Relaxed structures: amorphous Al0.7Sn0.3O1.65 on GaN

The learned potential PET-MAD made the insulator by melting and quenching. DFT then relaxed each cell, the stacks only partly.

A periodic stack with two interfaces, and hydrogen caps where the channel is cut (Al32Ga120H18N120O85Sn14), relaxed in r2SCAN:
389
Lattice="9.5674 5.5237 0 -9.5674 5.5237 0 0 0 45.8801" pbc="T T T"
Ga 0.055 5.587 0.023
Ga -4.759 2.75 0.119
Ga -6.308 5.535 0.056
Ga -3.1 5.496 0.138
Ga -1.501 8.346 0.054
Ga 1.662 8.276 0.081
N 1.64 4.543 0.487
N 0.026 1.736 0.58
N -3.12 1.923 0.632
N -7.962 4.634 0.556
N 4.877 4.665 0.603
N -6.304 7.385 0.611
N -3.096 7.357 0.608
N -4.738 4.612 0.696
N -1.491 4.592 0.679
N 3.232 7.343 0.701
N 0.074 7.375 0.731
N 7.929 4.606 0.774
Ga 1.606 4.596 2.53
Ga -3.174 1.848 2.585
Ga -0.002 1.824 2.556
Ga 3.2 1.853 2.577
Ga -7.982 4.612 2.567
Ga -4.78 4.602 2.632
Ga -1.576 4.595 2.609
Ga 4.8 4.621 2.551
Ga -3.176 7.373 2.582
Ga 0.006 7.365 2.634
Ga 3.192 7.355 2.616
Ga 7.965 4.609 2.651
N 0 0 3.237
N -4.784 2.762 3.237
N -1.595 2.762 3.237
N 1.595 2.762 3.237
N 4.784 2.762 3.237
N -6.378 5.524 3.237
N -3.189 5.524 3.237
N 0 5.524 3.237
N 3.189 5.524 3.237
N 6.378 5.524 3.237
N -1.595 8.286 3.237
N 1.595 8.286 3.237
Ga 0 0 5.194
Ga -4.784 2.762 5.194
Ga -1.595 2.762 5.194
Ga 1.595 2.762 5.194
Ga 4.784 2.762 5.194
Ga -6.378 5.524 5.194
Ga -3.189 5.524 5.194
Ga 0 5.524 5.194
Ga 3.189 5.524 5.194
Ga 6.378 5.524 5.194
Ga -1.595 8.286 5.194
Ga 1.595 8.286 5.194
N -3.189 1.841 5.834
N 0 1.841 5.834
N 3.189 1.841 5.834
N -7.973 4.603 5.834
N -4.784 4.603 5.834
N -1.595 4.603 5.834
N 1.595 4.603 5.834
N 4.784 4.603 5.834
N 7.973 4.603 5.834
N -3.189 7.365 5.834
N 0 7.365 5.834
N 3.189 7.365 5.834
Ga -3.189 1.841 7.791
Ga 0 1.841 7.791
Ga 3.189 1.841 7.791
Ga -7.973 4.603 7.791
Ga -4.784 4.603 7.791
Ga -1.595 4.603 7.791
Ga 1.595 4.603 7.791
Ga 4.784 4.603 7.791
Ga 7.973 4.603 7.791
Ga -3.189 7.365 7.791
Ga 0 7.365 7.791
Ga 3.189 7.365 7.791
N 0 0 8.432
N -4.784 2.762 8.432
N -1.595 2.762 8.432
N 1.595 2.762 8.432
N 4.784 2.762 8.432
N -6.378 5.524 8.432
N -3.189 5.524 8.432
N 0 5.524 8.432
N 3.189 5.524 8.432
N 6.378 5.524 8.432
N -1.595 8.286 8.432
N 1.595 8.286 8.432
Ga 0 0 10.389
Ga -4.784 2.762 10.389
Ga -1.595 2.762 10.389
Ga 1.595 2.762 10.389
Ga 4.784 2.762 10.389
Ga -6.378 5.524 10.389
Ga -3.189 5.524 10.389
Ga 0 5.524 10.389
Ga 3.189 5.524 10.389
Ga 6.378 5.524 10.389
Ga -1.595 8.286 10.389
Ga 1.595 8.286 10.389
N -3.189 1.841 11.029
N 0 1.841 11.029
N 3.189 1.841 11.029
N -7.973 4.603 11.029
N -4.784 4.603 11.029
N -1.595 4.603 11.029
N 1.595 4.603 11.029
N 4.784 4.603 11.029
N 7.973 4.603 11.029
N -3.189 7.365 11.029
N 0 7.365 11.029
N 3.189 7.365 11.029
H -3.189 1.841 12.049
H 0 1.841 12.049
H 3.189 1.841 12.049
H -7.973 4.603 12.049
H -1.595 4.603 12.049
H 4.784 4.603 12.049
H -3.189 7.365 12.049
H 0 7.365 12.049
H 3.189 7.365 12.049
H -3.189 1.841 16.009
H 0 1.841 16.009
H 3.189 1.841 16.009
H -7.973 4.603 16.009
H -1.595 4.603 16.009
H 4.784 4.603 16.009
H -3.189 7.365 16.009
H 0 7.365 16.009
H 3.189 7.365 16.009
N -3.189 1.841 17.029
N 0 1.841 17.029
N 3.189 1.841 17.029
N -7.973 4.603 17.029
N -4.784 4.603 17.029
N -1.595 4.603 17.029
N 1.595 4.603 17.029
N 4.784 4.603 17.029
N 7.973 4.603 17.029
N -3.189 7.365 17.029
N 0 7.365 17.029
N 3.189 7.365 17.029
Ga 0 0 17.669
Ga -4.784 2.762 17.669
Ga -1.595 2.762 17.669
Ga 1.595 2.762 17.669
Ga 4.784 2.762 17.669
Ga -6.378 5.524 17.669
Ga -3.189 5.524 17.669
Ga 0 5.524 17.669
Ga 3.189 5.524 17.669
Ga 6.378 5.524 17.669
Ga -1.595 8.286 17.669
Ga 1.595 8.286 17.669
N 0 0 19.626
N -4.784 2.762 19.626
N -1.595 2.762 19.626
N 1.595 2.762 19.626
N 4.784 2.762 19.626
N -6.378 5.524 19.626
N -3.189 5.524 19.626
N 0 5.524 19.626
N 3.189 5.524 19.626
N 6.378 5.524 19.626
N -1.595 8.286 19.626
N 1.595 8.286 19.626
Ga -3.189 1.841 20.266
Ga 0 1.841 20.266
Ga 3.189 1.841 20.266
Ga -7.973 4.603 20.266
Ga -4.784 4.603 20.266
Ga -1.595 4.603 20.266
Ga 1.595 4.603 20.266
Ga 4.784 4.603 20.266
Ga 7.973 4.603 20.266
Ga -3.189 7.365 20.266
Ga 0 7.365 20.266
Ga 3.189 7.365 20.266
N -3.189 1.841 22.223
N 0 1.841 22.223
N 3.189 1.841 22.223
N -7.973 4.603 22.223
N -4.784 4.603 22.223
N -1.595 4.603 22.223
N 1.595 4.603 22.223
N 4.784 4.603 22.223
N 7.973 4.603 22.223
N -3.189 7.365 22.223
N 0 7.365 22.223
N 3.189 7.365 22.223
Ga 0 0 22.863
Ga -4.784 2.762 22.863
Ga -1.595 2.762 22.863
Ga 1.595 2.762 22.863
Ga 4.784 2.762 22.863
Ga -6.378 5.524 22.863
Ga -3.189 5.524 22.863
Ga 0 5.524 22.863
Ga 3.189 5.524 22.863
Ga 6.378 5.524 22.863
Ga -1.595 8.286 22.863
Ga 1.595 8.286 22.863
N 0 0 24.82
N -4.784 2.762 24.82
N -1.595 2.762 24.82
N 1.595 2.762 24.82
N 4.784 2.762 24.82
N -6.378 5.524 24.82
N -3.189 5.524 24.82
N 0 5.524 24.82
N 3.189 5.524 24.82
N 6.378 5.524 24.82
N -1.595 8.286 24.82
N 1.595 8.286 24.82
Ga 7.964 4.606 25.449
Ga -3.193 7.37 25.435
Ga 6.376 7.364 25.439
Ga -0.007 1.825 25.453
Ga -7.973 4.604 25.475
Ga -4.792 4.606 25.451
Ga -1.595 4.612 25.501
Ga 1.577 4.607 25.475
Ga 4.786 4.611 25.468
Ga -6.386 7.347 25.483
Ga -0.013 7.362 25.503
Ga 3.183 7.371 25.469
N -0.047 1.78 27.393
N -4.824 4.603 27.373
N 1.514 4.598 27.432
N 4.749 4.627 27.434
N 7.899 4.609 27.358
N -3.258 7.385 27.354
N 3.146 7.376 27.429
N 6.349 7.378 27.356
N 1.567 10.115 27.412
N -1.642 4.626 27.503
N -6.435 7.314 27.467
N -0.084 7.361 27.481
Ga -1.621 2.738 28
Ga 1.507 2.726 27.985
Ga 4.728 2.772 27.985
Ga 3.132 5.535 28.013
Ga -3.278 5.576 28.013
Ga 4.766 8.291 27.991
Ga -6.413 5.434 28.139
Ga 6.36 5.563 28.058
Ga -1.698 8.325 28.05
Ga 1.522 8.294 28.076
Ga -0.064 10.963 28.065
Ga -0.055 5.535 28.217
O -1.478 2.548 29.833
O -4.409 2.933 29.794
O 2.958 5.407 29.849
O -3.756 5.937 29.791
O -2.379 8.563 29.761
O -0.106 10.419 29.801
O 1.356 2.699 29.864
O 4.512 2.798 29.871
O -6.273 4.86 29.946
O 6.574 5.943 29.867
O 1.528 8.192 29.9
O -0.011 5.62 30.118
Al -4.546 4.558 30.627
Al -3.089 2.067 30.673
Sn 2.979 3.576 30.819
Al -3.63 7.561 30.758
Al -0.103 2.31 30.902
Sn 7.819 4.616 30.942
Al 2.224 9.43 31.106
Sn 1.68 6.557 31.202
O -2.838 3.924 31.405
O -0.741 0.91 31.79
Sn -1.26 5.271 31.826
O -2.313 6.963 31.76
O 6.167 4.261 32.003
O -0.115 3.57 32.189
O 2.28 4.855 32.179
O 2.543 8.04 32.155
O 2.331 2.292 32.282
O -5.124 4.67 32.337
O -7.67 5.268 32.253
O -4.707 7.212 32.334
O 5.846 7.168 32.339
O -0.357 9.37 32.564
O 0.181 6.501 32.663
Al -6.224 6.272 32.783
Al -9.308 5.465 32.856
Al 1.416 3.607 33.129
Sn -3.639 3.521 33.306
Al 5.769 5.492 33.265
Al -3.268 6.898 33.375
O -2.414 5.239 33.601
Al -0.322 7.93 33.626
O 4.258 5.311 34.135
O -1.973 7.802 34.173
O 7.126 5.468 34.3
O 0.164 0.774 34.408
O -2.221 2.745 34.538
O -6.525 6.4 34.579
O 1.697 3.686 34.769
Al -1.52 1.172 34.97
O -4.513 3.683 35.088
O -3.888 6.689 35.126
O 0.134 7.482 35.374
Al -8.047 6.002 35.483
Sn 3.152 4.702 35.601
Sn -1.866 6.488 35.735
O 1.813 9.787 35.655
Al -5.416 6.834 35.89
Al -2.787 3.235 36.212
Sn -5.935 3.63 36.443
O 3.962 2.899 36.607
O -2.071 4.776 36.623
O -1.774 1.679 36.689
O 1.467 1.394 36.895
O 1.917 5.304 36.971
Sn 0.541 8.662 36.998
O 4.646 5.33 37.077
O -0.531 10.289 37.07
O -5.617 5.541 37.165
O -4.201 2.743 37.332
O -1.711 7.639 37.352
O 2.412 8.028 37.461
Al 4.379 3.858 38.009
Al 8.307 6.047 37.958
Al 5.337 6.641 37.964
Al 1.236 1.929 38.46
Al 1.635 4.961 38.62
Al -2.781 7.567 38.727
O 0.516 3.555 38.802
O 6.772 5.959 38.808
Al -5.681 5.787 38.937
O 5.803 3.474 38.956
O -0.248 1.256 39.231
O 3.082 4.04 39.207
O -4.003 6.278 39.233
O 0.565 8.785 39.305
O -6.855 7.037 39.42
O 4.518 6.646 39.556
O -5.987 4.2 39.708
O 1.051 6.057 39.754
O -2.682 3.553 39.892
O -1.674 6.951 39.931
Al 0.004 7.29 40.163
Sn -0.711 3.001 40.331
Sn 5.824 5.097 40.465
Sn -4.569 2.742 40.643
Al 2.967 2.945 40.711
Sn -2.871 5.534 40.805
Sn 1.863 9.234 40.804
O 4.531 3.831 41.343
O 1.229 3.097 41.449
O -1.214 4.698 41.704
O 7.317 4.683 41.669
O 0.402 7.981 41.748
O 3.241 8.013 41.73
O -4.276 4.38 41.81
O 5.886 6.839 41.798
O -0.945 1.823 42.027
O -7.959 5.176 42.032
O -5.994 7.26 41.954
O -3.199 6.884 42.195
Al -4.452 8.059 42.477
Al 7.382 6.176 42.583
Al 0.373 2.579 42.93
Al -6.987 6.26 42.942
Al -1.369 4.946 43.431
Al 3.302 7.388 43.396
Al -4.538 4.476 43.52
Al 0.158 7.89 43.464
O 1.531 1.778 43.996
O 3.422 5.791 43.993
O -4.96 2.879 44.132
O 5.1 3.013 44.1
O -0.584 3.499 44.143
O -5.888 5.474 44.083
O -0.4 6.253 44.092
O 1.801 8.043 44.114
O -2.98 4.926 44.205
O 7.543 6.18 44.345
O -0.658 9.09 44.438
Ga 1.621 2.626 45.812
Ga -1.477 2.76 45.799
Ga 3.277 5.512 45.763
Ga 6.497 5.607 45.823
Ga -4.682 8.338 45.831
Ga -0.132 10.892 45.791

A periodic stack with two interfaces, and hydrogen caps where the channel is cut (Al32Ga120H18N120O85Sn14), relaxed in r2SCAN:
389
Lattice="9.5674 5.5237 0 -9.5674 5.5237 0 0 0 45.4589" pbc="T T T"
Ga 4.805 8.226 0.006
Ga -4.813 8.261 0.016
Ga 0.022 10.926 0.02
Ga 3.25 5.479 0.14
Ga 6.403 5.502 0.054
Ga 1.625 8.203 0.132
N -0.024 1.788 0.532
N -4.747 4.569 0.577
N -1.576 4.595 0.628
N 1.598 4.586 0.625
N -6.395 7.32 0.634
N -3.207 7.34 0.627
N -0.04 7.351 0.607
N -3.152 1.831 0.66
N 4.841 4.551 0.702
N 3.234 7.32 0.728
N -1.59 10.091 0.685
N 1.614 10.059 0.694
Ga -3.182 1.844 2.594
Ga -0.01 1.835 2.552
Ga -7.968 4.6 2.615
Ga -4.776 4.601 2.557
Ga -1.594 4.603 2.576
Ga 1.588 4.603 2.588
Ga 4.799 4.593 2.627
Ga -6.378 7.358 2.584
Ga -3.191 7.363 2.578
Ga -0.015 7.363 2.578
Ga 3.201 7.364 2.642
Ga -1.593 10.12 2.607
N 0 0 3.237
N -4.784 2.762 3.237
N -1.595 2.762 3.237
N 1.595 2.762 3.237
N 4.784 2.762 3.237
N -6.378 5.524 3.237
N -3.189 5.524 3.237
N 0 5.524 3.237
N 3.189 5.524 3.237
N 6.378 5.524 3.237
N -1.595 8.286 3.237
N 1.595 8.286 3.237
Ga 0 0 5.194
Ga -4.784 2.762 5.194
Ga -1.595 2.762 5.194
Ga 1.595 2.762 5.194
Ga 4.784 2.762 5.194
Ga -6.378 5.524 5.194
Ga -3.189 5.524 5.194
Ga 0 5.524 5.194
Ga 3.189 5.524 5.194
Ga 6.378 5.524 5.194
Ga -1.595 8.286 5.194
Ga 1.595 8.286 5.194
N -3.189 1.841 5.835
N 0 1.841 5.835
N 3.189 1.841 5.835
N -7.973 4.603 5.835
N -4.784 4.603 5.835
N -1.595 4.603 5.835
N 1.595 4.603 5.835
N 4.784 4.603 5.835
N 7.973 4.603 5.835
N -3.189 7.365 5.835
N 0 7.365 5.835
N 3.189 7.365 5.835
Ga -3.189 1.841 7.792
Ga 0 1.841 7.792
Ga 3.189 1.841 7.792
Ga -7.973 4.603 7.792
Ga -4.784 4.603 7.792
Ga -1.595 4.603 7.792
Ga 1.595 4.603 7.792
Ga 4.784 4.603 7.792
Ga 7.973 4.603 7.792
Ga -3.189 7.365 7.792
Ga 0 7.365 7.792
Ga 3.189 7.365 7.792
N 0 0 8.432
N -4.784 2.762 8.432
N -1.595 2.762 8.432
N 1.595 2.762 8.432
N 4.784 2.762 8.432
N -6.378 5.524 8.432
N -3.189 5.524 8.432
N 0 5.524 8.432
N 3.189 5.524 8.432
N 6.378 5.524 8.432
N -1.595 8.286 8.432
N 1.595 8.286 8.432
Ga 0 0 10.389
Ga -4.784 2.762 10.389
Ga -1.595 2.762 10.389
Ga 1.595 2.762 10.389
Ga 4.784 2.762 10.389
Ga -6.378 5.524 10.389
Ga -3.189 5.524 10.389
Ga 0 5.524 10.389
Ga 3.189 5.524 10.389
Ga 6.378 5.524 10.389
Ga -1.595 8.286 10.389
Ga 1.595 8.286 10.389
N -3.189 1.841 11.029
N 0 1.841 11.029
N 3.189 1.841 11.029
N -7.973 4.603 11.029
N -4.784 4.603 11.029
N -1.595 4.603 11.029
N 1.595 4.603 11.029
N 4.784 4.603 11.029
N 7.973 4.603 11.029
N -3.189 7.365 11.029
N 0 7.365 11.029
N 3.189 7.365 11.029
H -3.189 1.841 12.049
H 0 1.841 12.049
H 3.189 1.841 12.049
H -7.973 4.603 12.049
H -1.595 4.603 12.049
H 4.784 4.603 12.049
H -3.189 7.365 12.049
H 0 7.365 12.049
H 3.189 7.365 12.049
H -3.189 1.841 16.009
H 0 1.841 16.009
H 3.189 1.841 16.009
H -7.973 4.603 16.009
H -1.595 4.603 16.009
H 4.784 4.603 16.009
H -3.189 7.365 16.009
H 0 7.365 16.009
H 3.189 7.365 16.009
N -3.189 1.841 17.029
N 0 1.841 17.029
N 3.189 1.841 17.029
N -7.973 4.603 17.029
N -4.784 4.603 17.029
N -1.595 4.603 17.029
N 1.595 4.603 17.029
N 4.784 4.603 17.029
N 7.973 4.603 17.029
N -3.189 7.365 17.029
N 0 7.365 17.029
N 3.189 7.365 17.029
Ga 0 0 17.669
Ga -4.784 2.762 17.669
Ga -1.595 2.762 17.669
Ga 1.595 2.762 17.669
Ga 4.784 2.762 17.669
Ga -6.378 5.524 17.669
Ga -3.189 5.524 17.669
Ga 0 5.524 17.669
Ga 3.189 5.524 17.669
Ga 6.378 5.524 17.669
Ga -1.595 8.286 17.669
Ga 1.595 8.286 17.669
N 0 0 19.626
N -4.784 2.762 19.626
N -1.595 2.762 19.626
N 1.595 2.762 19.626
N 4.784 2.762 19.626
N -6.378 5.524 19.626
N -3.189 5.524 19.626
N 0 5.524 19.626
N 3.189 5.524 19.626
N 6.378 5.524 19.626
N -1.595 8.286 19.626
N 1.595 8.286 19.626
Ga -3.189 1.841 20.266
Ga 0 1.841 20.266
Ga 3.189 1.841 20.266
Ga -7.973 4.603 20.266
Ga -4.784 4.603 20.266
Ga -1.595 4.603 20.266
Ga 1.595 4.603 20.266
Ga 4.784 4.603 20.266
Ga 7.973 4.603 20.266
Ga -3.189 7.365 20.266
Ga 0 7.365 20.266
Ga 3.189 7.365 20.266
N -3.189 1.841 22.223
N 0 1.841 22.223
N 3.189 1.841 22.223
N -7.973 4.603 22.223
N -4.784 4.603 22.223
N -1.595 4.603 22.223
N 1.595 4.603 22.223
N 4.784 4.603 22.223
N 7.973 4.603 22.223
N -3.189 7.365 22.223
N 0 7.365 22.223
N 3.189 7.365 22.223
Ga 0 0 22.863
Ga -4.784 2.762 22.863
Ga -1.595 2.762 22.863
Ga 1.595 2.762 22.863
Ga 4.784 2.762 22.863
Ga -6.378 5.524 22.863
Ga -3.189 5.524 22.863
Ga 0 5.524 22.863
Ga 3.189 5.524 22.863
Ga 6.378 5.524 22.863
Ga -1.595 8.286 22.863
Ga 1.595 8.286 22.863
N 0 0 24.82
N -4.784 2.762 24.82
N -1.595 2.762 24.82
N 1.595 2.762 24.82
N 4.784 2.762 24.82
N -6.378 5.524 24.82
N -3.189 5.524 24.82
N 0 5.524 24.82
N 3.189 5.524 24.82
N 6.378 5.524 24.82
N -1.595 8.286 24.82
N 1.595 8.286 24.82
Ga 4.789 4.609 25.447
Ga -1.584 10.13 25.435
Ga -3.184 1.851 25.474
Ga 0.001 1.85 25.512
Ga 3.184 1.858 25.478
Ga -7.974 4.604 25.464
Ga -4.791 4.607 25.457
Ga -1.605 4.6 25.495
Ga 1.591 4.595 25.454
Ga -3.19 7.375 25.451
Ga -0.001 7.371 25.457
Ga 3.19 7.379 25.481
N -3.182 1.877 27.424
N 3.176 1.919 27.444
N -7.961 4.624 27.403
N -4.824 4.644 27.398
N 1.571 4.613 27.388
N 8.015 4.63 27.355
N 4.803 4.663 27.38
N -3.199 7.431 27.385
N -0.022 7.39 27.399
N 0.002 1.881 27.489
N -1.65 4.631 27.479
N 3.189 7.416 27.453
Ga -0.019 5.544 27.994
Ga 6.432 5.541 27.967
Ga -6.409 5.599 27.999
Ga -3.253 5.606 28.036
Ga 3.179 5.551 27.97
Ga -1.608 8.339 27.999
Ga 0.023 0.016 28.071
Ga -4.761 2.809 28.062
Ga 4.791 2.836 28.052
Ga 1.565 8.309 28.084
Ga -1.608 2.786 28.187
Ga 1.58 2.82 28.161
O 3.096 5.339 29.773
O 6.811 5.508 29.783
O 0.165 5.594 29.828
O -3.846 5.912 29.765
O -4.448 3.094 29.894
O 4.83 3.122 29.871
O -6.533 5.706 29.906
O 1.316 8.341 29.906
O -1.663 8.45 29.886
O 0.13 10.814 29.89
O -1.591 2.724 30.023
O 1.655 2.941 30.074
Al -5.051 4.69 30.611
Al 1.629 4.862 30.744
Al -1.321 10.177 30.749
Al 4.39 4.619 30.916
Al 2.385 1.545 30.999
Sn -2.941 1.701 30.971
Sn -0.253 7.357 30.971
Al 1.46 9.886 31.035
Sn -3.849 7.338 31.313
O -6.365 3.747 31.483
O 4.837 6.33 31.491
O -0.086 9.211 31.848
O 5.792 3.773 31.969
O 2.911 4.453 31.977
O 0.993 6.163 32
O -5.84 7.572 32.048
O -4.278 5.432 32.061
O 7.647 5.786 32.124
O -8.023 5.92 32.074
Al 4.041 7.834 32.054
O -1.943 7.006 32.218
O -3.767 2.855 32.581
O 2.989 7.506 33.411
Sn 6.532 4.752 33.506
Sn 2.974 3.345 33.636
Sn -3.368 4.575 33.597
Al 1.548 6.513 33.621
O 1.017 2.522 33.665
Al -8.167 6.163 33.866
O -1.389 4.902 34.223
O 4.565 4.513 34.338
O 1.699 4.95 34.375
O -3.569 6.44 34.447
Sn -1.653 7.018 34.443
O -1.716 9.079 34.449
O 1.855 9.84 34.42
O 0.327 7.539 34.456
O -6.596 6.973 34.569
O -0.168 0.207 34.777
O -4.96 4.289 34.843
O 6.369 6.302 34.754
Al 3.196 8.684 34.808
Al 0.157 9.447 34.959
Sn 0.236 3.696 35.161
Al 4.703 5.983 35.505
Al -1.589 0.938 35.661
Sn -5.361 6.067 35.786
O 3.781 7.391 35.789
O -1.204 2.607 35.87
O 1.658 3.526 36.557
O -1.48 7.093 36.571
O 0.423 9.216 36.758
O 7.492 5.419 36.934
O -4.381 7.228 36.905
O 4.598 5.095 37.04
O -6.747 5.253 36.955
O 1.441 6.444 37.129
Al 0.14 7.543 37.316
Sn 2.502 4.945 37.705
Al -2.885 7.173 37.723
Al 6.189 4.747 37.798
Sn -8.287 5.172 38.125
O -3.122 8.683 38.634
O -0.074 4.538 38.778
O -2.655 5.911 38.945
O 1.229 1.66 38.961
O -0.408 7.491 39.039
O 3.211 3.775 39.065
O -0.406 10.451 39.235
O 1.8 9.135 39.326
Al -0.102 2.932 39.419
O 6.269 5.493 39.406
O 3.606 6.737 39.41
O -1.744 2.134 39.476
O -4.625 3.761 39.526
Al -0.954 5.826 39.542
Al 2.93 2.121 39.584
O -5.49 6.372 39.563
Al 3.379 8.437 39.842
Al -4.036 5.591 40.104
Al 7.91 5.886 40.128
Al 0.038 8.893 40.087
Al -3.183 2.977 40.204
Al 4.819 5.916 40.303
Al -3.382 8.905 40.41
O -1.847 9.598 41.069
O 0.025 3.215 41.164
O -2.902 4.417 41.195
O 4.836 4.392 41.237
O -3.528 7.308 41.196
O 2.65 2.432 41.325
O -8.234 5.474 41.321
O -0.793 5.867 41.283
O 5.773 7.163 41.271
O 3.216 8.424 41.637
O 0.481 8.226 41.67
O -1.228 0.834 41.868
O 2.248 5.822 41.9
Sn 0.819 1.696 42.068
Al 0.594 6.468 42.22
Sn 3.232 3.915 42.495
Al -1.688 4.792 42.539
Sn 1.816 9.589 42.612
Al 8.025 4.674 42.794
Al 3.325 7.062 42.889
Al 6.507 7.283 42.913
Al -3.368 7.447 42.938
O -1.976 3.102 43.519
O 1.617 2.842 43.605
O -6.574 5.258 43.648
O -0.181 5.513 43.572
O -2.914 5.834 43.563
O -4.864 8.224 43.599
O -2.067 8.549 43.581
O 6.799 5.697 43.704
O 4.877 7.726 43.673
O 0.046 10.337 43.693
O 3.65 5.425 43.799
O 1.905 7.824 43.783
Ga -1.615 2.79 45.391
Ga -6.386 5.464 45.421
Ga -3.157 5.511 45.405
Ga 0.002 5.511 45.403
Ga -1.638 8.293 45.415
Ga 1.591 2.729 45.453
